Relaxed point defects in AgAu6Sc7O14 (P-1)

Each is one defect in a periodic cell, named by the atoms that it adds and removes. Nearby atoms may have rearranged, and its site needn't be the most stable one. Unless it was free, the lattice is the bulk crystal's, which may come from another functional.

One interstitial Sc atom (Ag4Au24O56Sc29, charge +3), loosely relaxed in r2SCAN:
113
Lattice="7.9336 -6.6947 -6.1119 1.2198 -1.4081 12.2224 -7.9339 -8.103 6.1114" pbc="T T T"
O 5.507 -8.835 -4.087
Sc 6.095 -7.058 -3.083
O 4.265 -7.4 -2.117
O 3.664 -4.252 -2.016
Au 1.859 -9.484 -0.067
Au 1.269 -6.338 -0.065
Au 2.348 -12.661 0.02
Au 4.873 -10.505 0.013
Au 7.302 -8.462 -0.018
Ag 4.272 -7.406 -0.009
Au 3.613 -4.276 0.022
Au 0.588 -3.171 -0.001
O -1.259 -8.468 1.938
O -0.654 -11.699 2.009
O 4.878 -10.565 2.047
O 1.914 -9.485 1.977
O 7.301 -8.46 2.01
O 1.31 -6.336 1.98
O -1.909 -5.257 2.012
O 0.593 -3.195 2.046
O -0.002 -14.784 2.102
O 2.4 -12.676 2.057
O 4.269 -7.4 2.105
O 3.648 -4.243 2.056
Sc 0.061 -9.918 2.699
Sc -0.573 -6.63 2.694
Sc -3.148 -8.817 2.821
Sc 1.195 -1.402 3.026
Sc 0.596 -13.07 3.114
Sc -2.457 -12.006 3.079
Sc 3.062 -10.937 3.071
Sc 5.503 -8.798 3.06
Sc 2.495 -7.741 3.051
Sc 4.891 -5.653 3.064
Sc -3.699 -5.626 3.1
Sc 1.836 -4.561 3.087
Sc -1.232 -3.518 3.082
O 1.155 -11.182 4.003
O 0.485 -8.131 3.983
O -0.034 -5.043 4.004
O -1.253 -13.386 4.094
O -1.754 -10.065 4.083
O -4.831 -9.159 4.061
O 3.666 -9.178 4.07
O -2.304 -7.169 4.087
O 6.13 -7.049 4.077
O 3.047 -5.975 4.091
O -3.062 -3.869 4.089
O 2.412 -2.812 4.084
O -0.63 -1.779 4.065
Sc -1.067 -8.423 5.165
Au 1.171 -11.177 6.046
Au -1.224 -13.448 6.121
Au 3.821 -9.251 6.091
Au -4.869 -9.156 6.099
Ag 9.125 -8.123 6.107
Ag 1.436 -7.937 6.147
Au 6.142 -7.032 6.11
Au 3.158 -5.84 6.123
Au -0.021 -5.049 6.052
Au 2.452 -2.806 6.123
Au -1.995 -10.638 6.155
Au -2.754 -6.718 6.159
O 1.848 -14.447 8.143
O -1.226 -13.411 8.149
O 1.193 -11.27 8.087
O -4.906 -9.168 8.134
O 3.668 -9.173 8.112
O 0.543 -8.107 8.115
O 6.118 -7.005 8.148
O -0.023 -4.962 8.096
O 4.295 -12.361 8.159
O -1.866 -10.271 8.155
O -2.478 -7.002 8.161
O 3.062 -5.959 8.155
O 2.487 -2.833 8.159
Sc 2.431 -12.672 9.109
Sc 1.8 -9.503 9.099
Sc 4.281 -7.416 9.142
Sc 1.193 -6.359 9.13
Sc 0.613 -3.167 9.097
Sc 0.016 -14.824 9.156
Sc -0.619 -11.652 9.164
Sc -3.687 -10.564 9.201
Sc 4.882 -10.552 9.156
Sc -1.249 -8.455 9.151
Sc -4.286 -7.415 9.171
Sc -1.833 -5.268 9.195
Sc 3.632 -4.244 9.248
O 3.024 -10.907 10.125
O -0.018 -9.871 10.117
O -3.068 -8.807 10.11
O 2.436 -7.758 10.124
O 1.207 -1.437 10.114
O 0.623 -13.039 10.151
O -2.446 -11.982 10.188
O -6.101 -7.761 10.195
O -0.627 -6.702 10.163
O -3.682 -5.634 10.192
O 1.786 -4.589 10.175
O -1.196 -3.518 10.167
Au -0.039 -9.866 12.131
Au 0.597 -13.077 12.185
Au -2.438 -11.982 12.222
Ag -3.103 -8.739 12.209
Au -6.084 -7.754 12.226
Au -0.652 -6.686 12.194
Au -3.652 -5.661 12.231
Au -1.179 -3.53 12.209
O -2.458 -12.035 14.268
O -3.075 -8.753 14.319
Sc -4.908 -9.157 15.321
O -4.307 -7.369 16.32

One interstitial Sc atom (Ag4Au24O56Sc29, charge +2, atomic moments summing to 0.8 μB), loosely relaxed in r2SCAN:
113
Lattice="7.9336 -6.6947 -6.1119 1.2198 -1.4081 12.2224 -7.9339 -8.103 6.1114" pbc="T T T"
O 5.526 -8.809 -4.098
Sc 6.106 -7.052 -3.064
O 4.276 -7.402 -2.114
O 3.673 -4.241 -2.009
Au 1.295 -6.341 -0.062
Au 2.206 -12.651 0.023
Au 4.894 -10.395 0.021
Au 1.86 -9.486 -0.045
Ag 4.269 -7.417 0.002
Au 3.641 -4.258 0.029
Au 0.599 -3.165 -0.01
O -1.193 -8.543 1.869
O -0.643 -11.675 2.043
O 1.884 -9.489 2.011
O 7.293 -8.465 2.013
O 1.34 -6.344 1.975
O -1.938 -5.215 2.01
O 0.609 -3.197 2.036
O 0.004 -14.783 2.102
O 2.386 -12.678 2.063
O 4.881 -10.554 2.061
O 4.256 -7.415 2.124
O 3.645 -4.26 2.062
Sc -0.6 -6.641 2.581
Sc -3.132 -8.797 2.704
Sc 0.051 -9.909 2.834
Sc 1.214 -1.402 3.01
Sc 0.61 -13.075 3.124
Sc -2.446 -11.983 3.098
Sc 3.063 -10.945 3.073
Sc 5.499 -8.81 3.082
Sc 2.473 -7.748 3.073
Sc 4.88 -5.667 3.066
Sc 1.824 -4.576 3.099
Sc -1.225 -3.516 3.065
Sc -3.672 -5.657 3.254
O -2.258 -7.199 3.792
O 1.184 -11.214 4.04
O -4.801 -9.141 4.017
O 0.424 -8.088 4.024
O -0.055 -5.063 3.974
O -1.246 -13.376 4.105
O -1.786 -10.003 4.101
O 3.655 -9.186 4.083
O 6.126 -7.055 4.09
O 3.036 -5.985 4.105
O -3.039 -3.806 4.092
O 2.418 -2.819 4.072
O -0.607 -1.776 4.064
Sc -1.266 -8.164 5.157
Au -0.077 -5.102 6.027
Au -1.24 -13.428 6.13
Au 1.196 -11.223 6.071
Au -1.915 -10.502 6.145
Au 3.797 -9.236 6.101
Au -4.826 -9.118 6.063
Ag 1.335 -8.017 6.129
Au 6.143 -7.028 6.124
Au 3.122 -5.888 6.134
Au 2.448 -2.822 6.11
Au -0.623 -1.767 6.094
Au -3.052 -6.459 6.231
O 1.824 -14.454 8.127
O 1.211 -11.284 8.102
O -4.886 -9.174 8.108
O 3.678 -9.166 8.119
O -0.015 -4.983 8.078
O 2.485 -2.848 8.144
O -1.233 -13.429 8.155
O 4.319 -12.384 8.181
O -1.848 -10.29 8.155
O 0.582 -8.119 8.152
O 6.136 -6.994 8.163
O 3.077 -5.967 8.163
O -2.392 -7.086 8.255
Sc 2.447 -12.684 9.093
Sc 4.897 -10.564 9.129
Sc 1.823 -9.515 9.114
Sc -4.241 -7.432 9.145
Sc 1.214 -6.37 9.126
Sc 0.61 -3.184 9.083
Sc 0.017 -14.832 9.17
Sc -0.609 -11.674 9.155
Sc -3.677 -10.578 9.182
Sc -1.223 -8.471 9.196
Sc 4.3 -7.413 9.153
Sc -1.82 -5.313 9.173
Sc 3.648 -4.236 9.25
O 3.051 -10.921 10.138
O 0.014 -9.916 10.102
O -3.068 -8.852 10.129
O 2.461 -7.763 10.134
O 1.207 -1.456 10.105
O 0.625 -13.054 10.163
O -2.443 -11.996 10.177
O -6.075 -7.777 10.183
O -0.578 -6.698 10.189
O -3.676 -5.639 10.191
O 1.799 -4.585 10.168
O -1.187 -3.539 10.161
Au 0.012 -9.935 12.093
Au 0.592 -13.079 12.207
Au -2.445 -12.008 12.207
Ag -3.14 -8.711 12.211
Au -6.096 -7.763 12.212
Au -0.656 -6.664 12.207
Au -3.647 -5.665 12.244
Au -1.175 -3.523 12.199
Ag 1.185 -1.435 12.215
O -2.457 -12.065 14.246
O -3.105 -8.714 14.305
Sc -4.91 -9.162 15.291
O -4.376 -7.385 16.319

One interstitial Au atom (Ag4Au25O56Sc28, charge +1), loosely relaxed in r2SCAN:
113
Lattice="7.9336 -6.6947 -6.1119 1.2198 -1.4081 12.2224 -7.9339 -8.103 6.1114" pbc="T T T"
O 5.509 -8.816 -4.086
Sc 6.122 -7.037 -3.083
O 4.252 -7.447 -2.145
O 3.619 -4.115 -2.083
Au 4.623 -6.179 -0.439
Au 1.592 -9.631 -0.041
Au 7.249 -8.441 -0.016
Au 1.3 -6.336 -0.009
Au 3.521 -3.887 -0.022
Au 0.582 -3.125 -0.029
Ag 3.953 -8.537 0.292
O 2.464 -12.674 1.99
O -0.614 -11.602 2.01
O 4.922 -10.588 2.029
O 1.811 -9.519 2.004
O -1.24 -8.451 2.022
O 7.259 -8.439 2.018
O 1.263 -6.319 2.022
O -1.825 -5.286 2.025
O 3.643 -4.154 2.008
O 0.599 -3.146 2.019
O -0.003 -14.789 2.066
O 4.281 -7.393 2.146
Sc 0.629 -13.026 2.984
Sc -2.432 -11.93 3.035
Sc 3.059 -10.928 3.012
Sc -0.587 -6.699 3.004
Sc -3.661 -5.66 3.028
Sc 4.882 -5.619 2.977
Sc 1.833 -4.544 3.039
Sc -1.217 -3.528 3.042
Sc 1.208 -1.376 3.044
Sc 0.006 -9.836 3.054
Sc -3.068 -8.78 3.052
Sc 5.49 -8.775 3.137
Sc 2.444 -7.723 3.095
O -1.145 -13.312 4.049
O 1.238 -11.261 4.037
O -4.913 -9.152 4.042
O 0.606 -8.086 4.004
O 0.015 -4.931 4.046
O -3.04 -3.913 4.048
O 2.441 -2.78 4.038
O -1.829 -10.192 4.06
O 3.635 -9.196 4.063
O -2.407 -7.041 4.056
O 6.129 -6.99 4.069
O 3.057 -5.931 4.05
O -0.63 -1.759 4.063
Au -0.964 -13.221 6.098
Au 1.238 -11.235 6.081
Au -1.803 -10.177 6.097
Au 3.632 -9.175 6.099
Au -4.925 -9.109 6.077
Ag 0.625 -8.08 6.109
Ag 9.139 -8.098 6.072
Au -2.392 -7.082 6.09
Au 6.134 -7.003 6.111
Au -5.507 -5.997 6.068
Au 3.041 -5.97 6.086
Au 0.044 -4.946 6.092
Au -2.898 -4.18 6.085
Au 2.449 -2.779 6.066
O 1.834 -14.424 8.097
O -1.176 -13.342 8.127
O 4.283 -12.341 8.118
O 1.211 -11.239 8.126
O -1.806 -10.208 8.131
O 3.645 -9.161 8.132
O -4.905 -9.138 8.111
O -2.405 -7.02 8.123
O 3.036 -5.989 8.124
O 0.015 -4.94 8.134
O 2.435 -2.789 8.094
O 0.632 -8.079 8.212
O 6.124 -7.003 8.16
Sc 0.013 -14.795 9.134
Sc 2.435 -12.671 9.098
Sc 4.881 -10.583 9.129
Sc -1.207 -8.438 9.143
Sc -4.245 -7.397 9.121
Sc 4.273 -7.387 9.11
Sc 3.642 -4.193 9.08
Sc 0.607 -3.138 9.1
Sc -0.608 -11.606 9.181
Sc -3.652 -10.521 9.155
Sc 1.82 -9.484 9.166
Sc 1.224 -6.334 9.192
Sc -1.812 -5.272 9.175
O -2.453 -11.96 10.146
O 3.026 -10.941 10.149
O -3.046 -8.779 10.096
O -6.074 -7.723 10.143
O -3.66 -5.634 10.15
O 1.827 -4.531 10.149
O 1.21 -1.397 10.08
O 0.625 -13.033 10.152
O -0.006 -9.855 10.181
O 2.492 -7.734 10.18
O -0.613 -6.676 10.185
O -1.192 -3.509 10.177
Au 0.594 -13.047 12.193
Au -2.443 -11.947 12.187
Au -0.031 -9.845 12.213
Ag -3.045 -8.793 12.197
Au -6.074 -7.735 12.176
Au -0.612 -6.693 12.216
Au -3.653 -5.647 12.189
Au -1.191 -3.515 12.213
O -2.431 -11.945 14.228
O -3.048 -8.804 14.298
Sc -4.89 -9.138 15.246
O -4.295 -7.373 16.259

O in place of one Ag atom (Ag3Au24O57Sc28, charge -1), loosely relaxed in r2SCAN:
112
Lattice="7.9336 -6.6947 -6.1119 1.2198 -1.4081 12.2224 -7.9339 -8.103 6.1114" pbc="T T T"
O 5.505 -8.825 -4.086
Sc 6.071 -7.05 -3.085
O 4.259 -7.403 -2.127
O 3.667 -4.241 -2.054
Au 2.418 -12.687 0.003
Au 4.868 -10.551 -0.006
Au 1.85 -9.507 -0.019
Au 7.29 -8.456 -0.018
Ag 4.264 -7.402 -0.012
Au 1.248 -6.334 -0.004
Au 3.667 -4.243 -0.008
Au 0.603 -3.157 -0.003
O 0.087 -14.793 0.622
O 2.446 -12.682 2.046
O -0.611 -11.626 2.032
O 4.878 -10.56 2.04
O 1.848 -9.52 2.021
O 7.279 -8.461 2.018
O -1.252 -8.45 2.026
O 1.234 -6.326 2.032
O 3.668 -4.241 2.037
O 0.606 -3.18 2.045
O -0.008 -14.794 2.101
O 4.271 -7.396 2.1
O -1.842 -5.284 2.051
Sc 0.615 -13.02 3.023
Sc 3.055 -10.928 3.048
Sc -0.002 -9.843 3.018
Sc -0.602 -6.703 3.035
Sc 1.836 -4.576 3.048
Sc 1.226 -1.417 3.019
Sc -2.434 -11.973 3.057
Sc -3.08 -8.793 3.065
Sc 5.486 -8.791 3.066
Sc 2.442 -7.75 3.051
Sc -3.677 -5.656 3.074
Sc 4.89 -5.655 3.061
Sc -1.224 -3.524 3.061
O 0.603 -8.105 3.994
O -1.221 -13.391 4.06
O 1.212 -11.259 4.053
O -1.819 -10.21 4.056
O -4.892 -9.187 4.072
O 3.641 -9.176 4.067
O -2.416 -7.043 4.076
O 6.12 -7.042 4.07
O 3.034 -5.978 4.073
O 0.003 -4.938 4.064
O -3.06 -3.857 4.063
O 2.45 -2.81 4.054
O -0.615 -1.754 4.054
Au -1.236 -13.399 6.102
Au 1.217 -11.253 6.1
Au -1.808 -10.211 6.095
Au -4.906 -9.172 6.105
Au 3.634 -9.164 6.101
Ag 0.606 -8.1 6.107
Au -2.421 -7.042 6.112
Au 6.131 -7.035 6.103
Au 3.028 -5.995 6.112
Au 0.002 -4.95 6.111
Au 2.468 -2.818 6.098
O 1.855 -14.411 8.129
O -1.229 -13.397 8.143
O 4.277 -12.345 8.144
O 1.221 -11.258 8.145
O -1.81 -10.224 8.135
O -4.889 -9.165 8.143
O 3.628 -9.162 8.135
O -2.428 -7.03 8.147
O 6.11 -7.023 8.14
O 2.472 -2.839 8.133
O 0.612 -8.094 8.22
O 3.036 -5.994 8.151
O 0.006 -4.938 8.153
Sc -0.608 -11.648 9.147
Sc -3.647 -10.558 9.141
Sc 4.879 -10.563 9.129
Sc 4.277 -7.405 9.133
Sc 0.04 -14.838 9.191
Sc 2.441 -12.678 9.156
Sc 1.812 -9.495 9.183
Sc -1.221 -8.451 9.166
Sc -4.262 -7.412 9.157
Sc 1.21 -6.339 9.187
Sc -1.821 -5.266 9.155
Sc 3.656 -4.232 9.161
Sc 0.627 -3.116 9.198
O -3.054 -8.813 10.116
O 1.215 -1.408 10.07
O 0.615 -13.031 10.163
O -2.44 -11.968 10.171
O 3.06 -10.91 10.164
O -0.02 -9.883 10.177
O -6.101 -7.752 10.164
O 2.466 -7.744 10.183
O -0.632 -6.679 10.192
O -3.658 -5.64 10.169
O 1.832 -4.571 10.178
O -1.223 -3.518 10.171
Au 0.616 -13.046 12.207
Au -2.435 -11.97 12.217
Au -0.033 -9.865 12.212
Ag -3.056 -8.809 12.229
Au -6.079 -7.74 12.205
Au -0.632 -6.688 12.232
Au -3.65 -5.652 12.213
Au -1.195 -3.514 12.209
O -2.439 -11.976 14.264
O -3.055 -8.802 14.337
Sc -4.921 -9.163 15.332
O -4.291 -7.371 16.302

O in place of one Ag atom (Ag3Au24O57Sc28, charge -3), loosely relaxed in r2SCAN:
112
Lattice="7.9336 -6.6947 -6.1119 1.2198 -1.4081 12.2224 -7.9339 -8.103 6.1114" pbc="T T T"
O 5.457 -9.114 -4.117
Sc 6.162 -7.039 -3.734
O 4.371 -7.381 -2.264
O 3.642 -4.204 -1.996
Au 7.299 -8.444 -0.068
Ag 4.403 -7.343 -0.129
Au 2.432 -12.679 0.041
Au 1.868 -9.502 -0.008
Au 1.259 -6.335 -0.014
Au 3.659 -4.221 0.03
Au 0.602 -3.163 0.02
O 1.873 -9.532 2.024
O -1.237 -8.457 2.027
O 7.323 -8.44 1.98
O 4.275 -7.373 2.02
O 1.244 -6.319 2.018
O 0.244 -14.746 2.15
O 2.464 -12.657 2.069
O -0.591 -11.626 2.056
O 4.876 -10.587 2.056
O -1.826 -5.334 2.072
O 3.687 -4.223 2.062
O 0.625 -3.174 2.062
Sc 0.022 -9.859 3.017
Sc 5.495 -8.781 2.969
Sc 2.467 -7.742 3.008
Sc -0.582 -6.713 3.042
Sc 1.848 -4.558 3.045
Sc 0.612 -13.084 3.111
Sc -2.424 -11.964 3.124
Sc 3.066 -10.931 3.099
Sc -3.068 -8.785 3.07
Sc -3.66 -5.653 3.066
Sc 4.904 -5.65 3.084
Sc -1.212 -3.536 3.119
Sc 1.201 -1.364 3.106
O -1.23 -13.346 4.045
O 0.639 -8.109 3.979
O 6.104 -7.045 3.994
O -0.624 -1.791 4.015
O 1.238 -11.221 4.091
O -1.794 -10.157 4.075
O -4.886 -9.171 4.105
O 3.682 -9.139 4.051
O -2.4 -7.045 4.09
O 3.034 -5.992 4.051
O 0.044 -4.978 4.082
O -3.063 -3.908 4.116
O 2.49 -2.833 4.09
Au 5.951 -6.778 6.027
Au -1.225 -13.382 6.077
Au 1.24 -11.238 6.126
Au -1.785 -10.183 6.107
Au -4.895 -9.17 6.135
Au 3.664 -9.147 6.092
Ag 0.662 -8.079 6.09
Au -2.395 -7.037 6.121
Au 3.04 -5.995 6.11
Au 0.036 -4.972 6.127
Au -3.061 -3.888 6.139
Au 2.49 -2.826 6.125
O 7.39 -8.438 6.613
O -1.208 -13.383 8.129
O -1.793 -10.222 8.138
O 3.647 -9.162 8.127
O 5.967 -6.772 8.111
O 1.864 -14.399 8.182
O 4.263 -12.365 8.184
O 1.247 -11.27 8.167
O -4.864 -9.179 8.161
O 0.637 -8.101 8.201
O -2.386 -7.017 8.152
O 3.039 -5.972 8.164
O 0.019 -4.941 8.166
O 2.48 -2.827 8.16
Sc -0.596 -11.648 9.139
Sc -4.24 -7.408 9.113
Sc 0.043 -14.836 9.211
Sc 2.461 -12.672 9.213
Sc 4.936 -10.55 9.161
Sc -3.637 -10.546 9.179
Sc 1.844 -9.49 9.167
Sc -1.193 -8.454 9.163
Sc 4.334 -7.398 9.16
Sc 1.236 -6.341 9.167
Sc -1.803 -5.267 9.241
Sc 3.668 -4.231 9.175
Sc 0.629 -3.112 9.206
O -3.02 -8.796 10.116
O -1.229 -3.498 10.098
O 1.226 -1.403 10.092
O 0.611 -13.026 10.194
O -2.409 -11.948 10.17
O 3.071 -10.894 10.182
O 0.007 -9.881 10.173
O -5.976 -7.734 10.245
O 2.476 -7.747 10.179
O -0.588 -6.713 10.192
O -3.658 -5.658 10.18
O 1.828 -4.568 10.195
Au -1.276 -3.81 12.13
Au 0.622 -13.035 12.241
Au -2.436 -11.949 12.236
Au -0.021 -9.863 12.21
Ag -3.029 -8.838 12.234
Au -0.619 -6.728 12.247
Au -3.644 -5.667 12.243
Au -6.012 -7.724 12.267
O -2.448 -11.929 14.297
O -3.06 -8.802 14.352
Sc -4.912 -9.156 15.358
O -4.273 -7.38 16.344

O in place of one Ag atom (Ag3Au24O57Sc28, charge -2, atomic moments summing to 0.9 μB), loosely relaxed in r2SCAN:
112
Lattice="7.9336 -6.6947 -6.1119 1.2198 -1.4081 12.2224 -7.9339 -8.103 6.1114" pbc="T T T"
O 5.502 -9.101 -4.082
Sc 6.121 -7.042 -3.626
O 4.379 -7.376 -2.258
O 3.641 -4.201 -2.006
Ag 4.403 -7.372 -0.111
Au 2.451 -12.672 0.023
Au 4.876 -10.567 0.038
Au 1.88 -9.502 -0.006
Au 7.297 -8.44 -0.048
Au 1.278 -6.336 -0.006
Au 3.663 -4.219 0.019
Au 0.631 -3.175 0.023
O -0.602 -11.616 2.047
O 1.881 -9.529 2.029
O -1.231 -8.454 2.024
O 7.303 -8.455 2.009
O 4.296 -7.402 2.042
O 1.262 -6.321 2.026
O 3.68 -4.213 2.049
O 0.162 -14.769 2.073
O 2.472 -12.665 2.054
O 4.885 -10.559 2.07
O -1.811 -5.318 2.071
O 0.617 -3.19 2.068
Sc 0.603 -13.093 3.043
Sc 0.029 -9.858 3.018
Sc 2.474 -7.744 3.025
Sc -0.573 -6.716 3.035
Sc 4.909 -5.647 3.008
Sc 1.187 -1.364 3.049
Sc 3.062 -10.936 3.098
Sc -3.065 -8.78 3.064
Sc 5.506 -8.781 3.062
Sc -3.652 -5.652 3.054
Sc 1.858 -4.559 3.059
Sc -2.418 -11.947 3.155
Sc -1.198 -3.544 3.177
O -1.236 -13.398 4.009
O 0.644 -8.11 3.985
O 6.115 -6.996 4.027
O -0.627 -1.757 4.023
O 1.226 -11.251 4.074
O -1.788 -10.149 4.081
O -4.881 -9.173 4.096
O 3.671 -9.152 4.075
O -2.396 -7.038 4.079
O 3.07 -5.985 4.057
O 0.057 -4.989 4.095
O -3.068 -3.906 4.124
O 2.472 -2.815 4.082
Au -1.223 -13.402 6.048
Au 1.233 -11.249 6.112
Au -1.782 -10.181 6.113
Au -4.878 -9.166 6.125
Au 3.647 -9.153 6.11
Ag 0.646 -8.094 6.098
Au -2.394 -7.04 6.11
Au 5.997 -6.688 6.066
Au 3.04 -5.987 6.105
Au 0.045 -4.971 6.134
Au 2.483 -2.812 6.119
O 7.04 -8.51 6.609
O -1.193 -13.381 8.103
O -1.798 -10.22 8.144
O 3.652 -9.161 8.14
O -2.398 -7.032 8.143
O 6.003 -6.768 8.126
O 1.87 -14.399 8.162
O 4.276 -12.349 8.163
O 1.245 -11.262 8.156
O -4.864 -9.172 8.153
O 0.636 -8.093 8.212
O 3.042 -5.979 8.153
O 0.035 -4.937 8.167
O 2.474 -2.821 8.155
Sc -0.594 -11.642 9.139
Sc -4.247 -7.412 9.13
Sc 0.047 -14.828 9.191
Sc 2.462 -12.667 9.193
Sc 4.932 -10.555 9.169
Sc -3.644 -10.543 9.187
Sc 1.844 -9.49 9.165
Sc -1.196 -8.453 9.17
Sc 4.327 -7.391 9.159
Sc 1.238 -6.34 9.187
Sc -1.802 -5.271 9.166
Sc 3.672 -4.222 9.154
Sc 0.637 -3.11 9.221
O -3.026 -8.795 10.123
O -1.211 -3.543 10.149
O 1.222 -1.394 10.104
O 0.619 -13.022 10.182
O -2.416 -11.964 10.163
O 3.078 -10.896 10.182
O 0.006 -9.881 10.175
O -6.023 -7.739 10.21
O 2.486 -7.746 10.185
O -0.603 -6.697 10.194
O -3.637 -5.654 10.18
O 1.847 -4.569 10.198
Au 0.633 -13.018 12.229
Au -2.427 -11.93 12.224
Au -0.013 -9.857 12.211
Ag -3.038 -8.83 12.235
Au -6.033 -7.724 12.24
Au -0.605 -6.731 12.245
Au -3.648 -5.666 12.229
Au -1.194 -3.886 12.19
O -2.434 -11.931 14.284
O -3.057 -8.799 14.344
Sc -4.912 -9.154 15.359
O -4.269 -7.37 16.326

O in place of one Sc atom (Ag4Au24O57Sc27, charge -1), loosely relaxed in r2SCAN:
112
Lattice="7.9336 -6.6947 -6.1119 1.2198 -1.4081 12.2224 -7.9339 -8.103 6.1114" pbc="T T T"
O 5.515 -8.821 -4.072
Sc 6.113 -7.012 -3.08
O 4.278 -7.397 -2.102
O 3.66 -4.237 -2.044
Ag 0.001 -14.795 0.008
Au 2.45 -12.661 0.037
Au 4.843 -10.536 0.037
Au 1.729 -9.468 0.024
Au 7.295 -8.464 0.007
Ag 4.299 -7.386 -0.001
Au 1.27 -6.331 -0.012
Au 3.669 -4.244 -0.005
Au 0.598 -3.158 0
O -1.568 -8.184 1.871
O -0.647 -11.848 1.962
O 7.297 -8.459 2.039
O 1.289 -6.333 2.028
O -1.868 -5.21 2.02
O 3.678 -4.231 2.042
O 0.019 -14.821 2.114
O 2.48 -12.649 2.063
O 4.838 -10.542 2.079
O 1.851 -9.458 2.074
O 4.297 -7.378 2.113
O 0.596 -3.163 2.05
Sc -0.655 -6.717 2.818
O 0.526 -9.4 2.859
Sc -2.35 -11.887 3.043
Sc 1.824 -4.54 3.034
Sc 0.597 -12.987 3.055
Sc -3.022 -8.801 3.11
Sc 5.504 -8.805 3.089
Sc 2.559 -7.642 3.095
Sc -3.669 -5.653 3.09
Sc 4.92 -5.607 3.072
Sc -1.225 -3.522 3.113
Sc 1.208 -1.377 3.081
Sc 3.023 -10.98 3.246
O 0.621 -8.279 3.808
O 0.01 -4.987 4.024
O -1.237 -13.384 4.096
O -2.032 -10.226 4.145
O -4.938 -9.16 4.088
O 3.648 -9.13 4.095
O -2.351 -6.997 4.074
O 6.128 -7.032 4.077
O 3.056 -5.938 4.091
O -3.063 -3.848 4.105
O 2.456 -2.822 4.065
O -0.626 -1.765 4.089
O 1.42 -11.563 4.237
Ag 0.496 -8.584 6.031
Au -1.241 -13.402 6.119
Au -1.899 -10.241 6.125
Au -4.925 -9.16 6.115
Au 3.63 -9.132 6.129
Au -2.366 -7.024 6.096
Au 6.122 -7.042 6.117
Au 3.033 -5.988 6.126
Au 0.012 -4.974 6.065
Au 2.463 -2.821 6.106
Au 1.295 -11.395 6.197
O -4.895 -9.161 8.147
O -2.425 -7.032 8.127
O 6.104 -7.031 8.146
O 0.016 -4.923 8.112
O 2.457 -2.826 8.143
O 1.849 -14.407 8.159
O -1.221 -13.384 8.158
O 4.273 -12.327 8.182
O 1.234 -11.259 8.213
O -1.809 -10.228 8.156
O 3.649 -9.156 8.155
O 0.624 -8.092 8.167
O 3.057 -5.983 8.153
Sc -1.207 -8.44 9.144
Sc 1.223 -6.348 9.13
Sc -1.822 -5.269 9.099
Sc 0.026 -14.805 9.152
Sc 2.452 -12.667 9.215
Sc -0.6 -11.621 9.172
Sc -3.649 -10.537 9.16
Sc 4.899 -10.543 9.161
Sc 1.825 -9.471 9.169
Sc -4.263 -7.41 9.165
Sc 4.315 -7.383 9.166
Sc 3.687 -4.227 9.189
Sc 0.633 -3.157 9.156
O 0.002 -9.868 10.137
O -3.037 -8.8 10.117
O 1.202 -1.409 10.118
O 0.608 -13.036 10.165
O -2.436 -11.955 10.184
O 3.062 -10.89 10.215
O -6.047 -7.791 10.196
O 2.457 -7.726 10.178
O -0.613 -6.66 10.153
O -3.587 -5.663 10.203
O 1.82 -4.576 10.175
O -1.207 -3.528 10.172
Au -0.125 -9.777 12.145
Au 0.601 -13.119 12.202
Au -2.454 -11.959 12.228
Ag -3.057 -8.797 12.244
Au -6.053 -7.77 12.23
Au -0.635 -6.635 12.196
Au -1.197 -3.52 12.22
Au -3.618 -5.66 12.251
O -2.461 -11.953 14.259
O -3.096 -8.759 14.361
Sc -4.877 -9.153 15.284
O -4.289 -7.371 16.338
